Relaxed structures: Fd-3m Ge(110) on F-43m ErNiSb(110)

4 cells of Ge(110) on 3 of ErNiSb(110), with [1-10] along [1-1-2]; the film is strained by −4.3% and −4.3% in the plane and +3.4% along its normal. The learned potential PET-MAD placed the film on the substrate, for up to three pairs of terminations. DFT then relaxed up to 6 Å on each side of the interface, with the rest of the substrate held and the rest of the film rigid, and the same atoms of each slab alone.

The interface (Er30Ge88H8Ni30Sb30), relaxed in r2SCAN+rVV10:
186
Lattice="4.4206 6.2516 0 -8.8411 6.2516 0 0 0 57.6" pbc="T T F"
Sb -6.631 6.313 6.6
Sb -2.211 6.313 6.6
Sb 2.21 6.313 6.6
Er -2.213 3.178 6.656
Er 2.207 3.178 6.656
Er -2.213 9.43 6.656
Ni -0.004 1.495 6.852
Ni -4.424 7.746 6.852
Ni -0.004 7.746 6.852
Er 0 0.001 8.926
Sb -4.423 3.139 8.902
Sb -0.002 3.139 8.902
Ni -2.211 4.662 8.921
Ni 2.21 4.663 8.921
Er -4.42 6.253 8.926
Er 0 6.253 8.926
Sb -4.423 9.39 8.902
Ni -2.211 10.914 8.921
Ni 0 1.563 11.166
Er -2.21 3.126 11.166
Er 2.21 3.126 11.166
Sb -6.631 6.252 11.166
Sb -2.21 6.252 11.166
Sb 2.21 6.252 11.166
Ni -4.421 7.814 11.166
Ni 0 7.815 11.166
Er -2.21 9.377 11.166
Er 0 0 13.376
Sb -4.421 3.126 13.376
Sb 0 3.126 13.376
Ni -6.631 4.689 13.376
Ni -2.21 4.689 13.376
Ni 2.21 4.689 13.376
Er -4.421 6.252 13.376
Er 0 6.252 13.376
Sb -4.421 9.377 13.376
Ni 0 1.563 15.586
Er -2.21 3.126 15.586
Er 2.21 3.126 15.586
Sb -6.631 6.252 15.586
Sb -2.21 6.252 15.586
Sb 2.21 6.252 15.586
Ni -4.421 7.814 15.586
Ni 0 7.815 15.586
Er -2.21 9.377 15.586
Er 0 0 17.797
Sb -4.421 3.126 17.797
Sb 0 3.126 17.797
Ni -6.631 4.689 17.797
Ni -2.21 4.689 17.797
Ni 2.21 4.689 17.797
Er -4.421 6.252 17.797
Er 0 6.252 17.797
Sb -4.421 9.377 17.797
Ni 0 1.563 20.007
Er -2.21 3.126 20.007
Er 2.21 3.126 20.007
Sb -6.631 6.252 20.007
Sb -2.21 6.252 20.007
Sb 2.21 6.252 20.007
Ni -4.421 7.814 20.007
Ni 0 7.815 20.007
Er -2.21 9.377 20.007
Sb -0.003 3.122 22.179
Ni -2.215 4.697 22.198
Ni 2.204 4.693 22.195
Er 4.411 6.243 22.218
Er -4.405 6.254 22.225
Er -0.015 6.253 22.222
Sb -4.396 9.375 22.236
Sb -0.032 9.37 22.233
Ni -2.205 10.919 22.222
Er -2.185 3.099 24.336
Ni -0.026 1.556 24.41
Er 2.177 3.113 24.355
Sb 2.147 6.236 24.436
Sb -6.612 6.285 24.387
Sb -2.195 6.259 24.482
Ni -4.389 7.82 24.472
Ni -0.022 7.8 24.478
Er -2.221 9.432 24.556
Sb -4.281 3.144 26.502
Ni -2.172 4.674 26.544
Ni 2.098 4.693 26.509
Sb -0.043 3.151 26.552
Sb -4.562 9.33 26.596
Er -4.418 12.403 26.566
Er -4.458 6.221 26.764
Er -0.022 6.28 26.873
Ni -2.277 10.27 27.652
Ge 2.582 4.921 28.799
Ge -2.398 5.502 28.75
Ge 0.53 1.607 28.892
Ge -2.309 8.051 28.899
Ge -6.049 8.742 29.018
Ge 0.102 8.508 29.104
Ge -3.747 11.532 29.11
Ge -4.813 4.629 29.203
Ge -1.026 4.825 30.822
Ge -0.726 2.411 30.909
Ge 1.352 5.457 30.897
Ge 1.447 7.827 31.04
Ge -5.262 7.885 31.178
Ge -2.988 8.587 31.191
Ge -5.348 5.514 31.35
Ge -3.152 10.98 31.367
Ge 0.175 1.683 33.105
Ge 2.271 4.757 33.094
Ge -1.873 5.454 33.081
Ge 0.337 8.595 33.114
Ge -4.13 4.72 33.231
Ge -1.927 7.834 33.198
Ge -6.395 8.64 33.173
Ge -4.331 11.804 33.249
Ge -0.848 2.371 35.211
Ge -0.904 4.755 35.212
Ge -5.269 5.497 35.211
Ge 1.362 5.497 35.211
Ge -5.325 7.881 35.212
Ge 1.306 7.881 35.212
Ge -3.058 8.622 35.211
Ge -3.114 11.007 35.212
Ge 0.201 1.629 37.28
Ge -4.219 4.755 37.28
Ge 2.411 4.755 37.28
Ge -1.953 5.497 37.279
Ge -2.009 7.881 37.28
Ge -6.374 8.622 37.279
Ge 0.257 8.622 37.279
Ge -4.163 11.748 37.279
Ge -0.848 2.371 39.347
Ge -0.904 4.755 39.347
Ge -5.269 5.497 39.347
Ge 1.362 5.497 39.347
Ge -5.325 7.881 39.347
Ge 1.306 7.881 39.347
Ge -3.058 8.622 39.347
Ge -3.114 11.007 39.347
Ge 0.201 1.629 41.415
Ge -4.219 4.755 41.415
Ge 2.411 4.755 41.415
Ge -1.953 5.497 41.415
Ge -2.009 7.881 41.415
Ge -6.374 8.622 41.415
Ge 0.257 8.622 41.415
Ge -4.163 11.748 41.415
Ge -0.848 2.371 43.483
Ge -0.904 4.755 43.483
Ge -5.269 5.497 43.483
Ge 1.362 5.497 43.483
Ge -5.325 7.881 43.483
Ge 1.306 7.881 43.483
Ge -3.058 8.622 43.483
Ge -3.114 11.007 43.483
Ge 0.202 1.629 45.544
Ge -4.218 4.755 45.544
Ge 2.412 4.755 45.544
Ge -1.954 5.497 45.545
Ge -2.008 7.881 45.544
Ge -6.375 8.623 45.545
Ge 0.256 8.623 45.545
Ge -4.164 11.749 45.545
Ge -0.843 2.369 47.606
Ge -0.908 4.759 47.608
Ge -5.264 5.494 47.606
Ge 1.367 5.494 47.606
Ge -5.329 7.885 47.608
Ge 1.302 7.885 47.608
Ge -3.054 8.62 47.606
Ge -3.119 11.011 47.608
Ge 0.202 1.627 49.666
Ge -4.219 4.753 49.666
Ge 2.412 4.753 49.666
Ge -1.959 5.499 49.666
Ge -2.009 7.879 49.666
Ge -6.38 8.625 49.666
Ge 0.251 8.625 49.666
Ge -4.169 11.751 49.666
H -0.601 2.193 50.849
H -1.157 4.933 50.848
H -5.022 5.319 50.849
H 1.609 5.319 50.849
H -5.577 8.059 50.848
H 1.054 8.059 50.848
H -2.812 8.445 50.849
H -3.367 11.184 50.848

The strained slab of Fd-3m Ge(110) alone (Ge88H8), relaxed in r2SCAN+rVV10:
96
Lattice="4.4206 6.2516 0 -8.8411 6.2516 0 0 0 35.84" pbc="T T F"
Ge -4.747 4.709 6.817
Ge -2.536 7.834 6.817
Ge -6.242 8.111 6.818
Ge -4.032 11.237 6.817
Ge 0.461 0.985 7.69
Ge 2.671 4.111 7.69
Ge -2.645 5.525 7.684
Ge -0.434 8.651 7.684
Ge -5.114 5.62 9.216
Ge -5.259 8.068 9.218
Ge -2.904 8.747 9.216
Ge -3.049 11.194 9.217
Ge -0.942 2.212 9.273
Ge -1.024 4.615 9.274
Ge 1.268 5.338 9.273
Ge 1.186 7.741 9.274
Ge -4.249 4.72 11.336
Ge -2.038 7.846 11.336
Ge -6.397 8.584 11.337
Ge -4.187 11.71 11.337
Ge 0.159 1.585 11.36
Ge 2.37 4.711 11.36
Ge -1.981 5.443 11.361
Ge 0.229 8.569 11.361
Ge -0.87 2.34 13.414
Ge -0.926 4.725 13.415
Ge -5.29 5.466 13.414
Ge 1.341 5.466 13.414
Ge -5.346 7.85 13.415
Ge 1.285 7.85 13.415
Ge -3.08 8.592 13.414
Ge -3.136 10.976 13.415
Ge 0.18 1.599 15.483
Ge -4.241 4.725 15.483
Ge 2.39 4.725 15.483
Ge -1.975 5.466 15.482
Ge -2.031 7.85 15.483
Ge -6.395 8.592 15.482
Ge 0.235 8.592 15.482
Ge -4.185 11.718 15.482
Ge -0.87 2.34 17.55
Ge -5.29 5.466 17.55
Ge 1.341 5.466 17.55
Ge -3.08 8.592 17.55
Ge -0.926 4.725 17.55
Ge -5.346 7.85 17.55
Ge 1.285 7.85 17.55
Ge -3.136 10.976 17.55
Ge 0.18 1.599 19.618
Ge -4.241 4.725 19.618
Ge 2.39 4.725 19.618
Ge -1.975 5.466 19.618
Ge -2.031 7.85 19.618
Ge -6.395 8.592 19.618
Ge 0.235 8.592 19.618
Ge -4.185 11.718 19.618
Ge -0.87 2.34 21.685
Ge -0.926 4.725 21.686
Ge -5.29 5.466 21.685
Ge 1.341 5.466 21.685
Ge -5.346 7.85 21.686
Ge 1.285 7.85 21.686
Ge -3.08 8.592 21.685
Ge -3.136 10.976 21.686
Ge 0.18 1.599 23.747
Ge -4.24 4.725 23.747
Ge 2.391 4.725 23.747
Ge -1.976 5.467 23.748
Ge -2.03 7.85 23.747
Ge -6.396 8.592 23.748
Ge 0.235 8.592 23.748
Ge -4.186 11.718 23.748
Ge -0.865 2.338 25.809
Ge -0.93 4.729 25.811
Ge -5.286 5.464 25.809
Ge 1.345 5.464 25.809
Ge -5.35 7.854 25.811
Ge 1.28 7.854 25.811
Ge -3.075 8.59 25.809
Ge -3.14 10.98 25.811
Ge 0.18 1.597 27.869
Ge -4.24 4.723 27.869
Ge 2.39 4.723 27.869
Ge -1.981 5.469 27.869
Ge -2.03 7.848 27.869
Ge -6.401 8.595 27.869
Ge 0.23 8.595 27.869
Ge -4.191 11.72 27.869
H -0.623 2.163 29.052
H -1.178 4.902 29.051
H -5.043 5.288 29.052
H 1.587 5.288 29.052
H -5.599 8.028 29.051
H 1.032 8.028 29.051
H -2.833 8.414 29.052
H -3.388 11.154 29.051
